Relaxed crystal structures

VPtSi (Pnma), relaxed in LDA:
{"group": "Pnma", "cell": {"a": 6.055, "b": 3.763, "c": 7.131}, "sites": [["V", "4c", 0.0296, 0.25, 0.6706], ["Pt", "4c", 0.1506, 0.25, 0.0648], ["Si", "4c", 0.751, 0.25, 0.1223]]}

VMnSi (P-62m), relaxed in r2SCAN:
{"group": "P-62m", "cell": {"a": 6.352, "c": 3.283}, "sites": [["V", "3f", 0.4072, 0, 0], ["Mn", "3g", 0.7422, 0, 0.5], ["Si", "1a", 0, 0, 0], ["Si", "2d", "1/3", "2/3", 0.5]]}
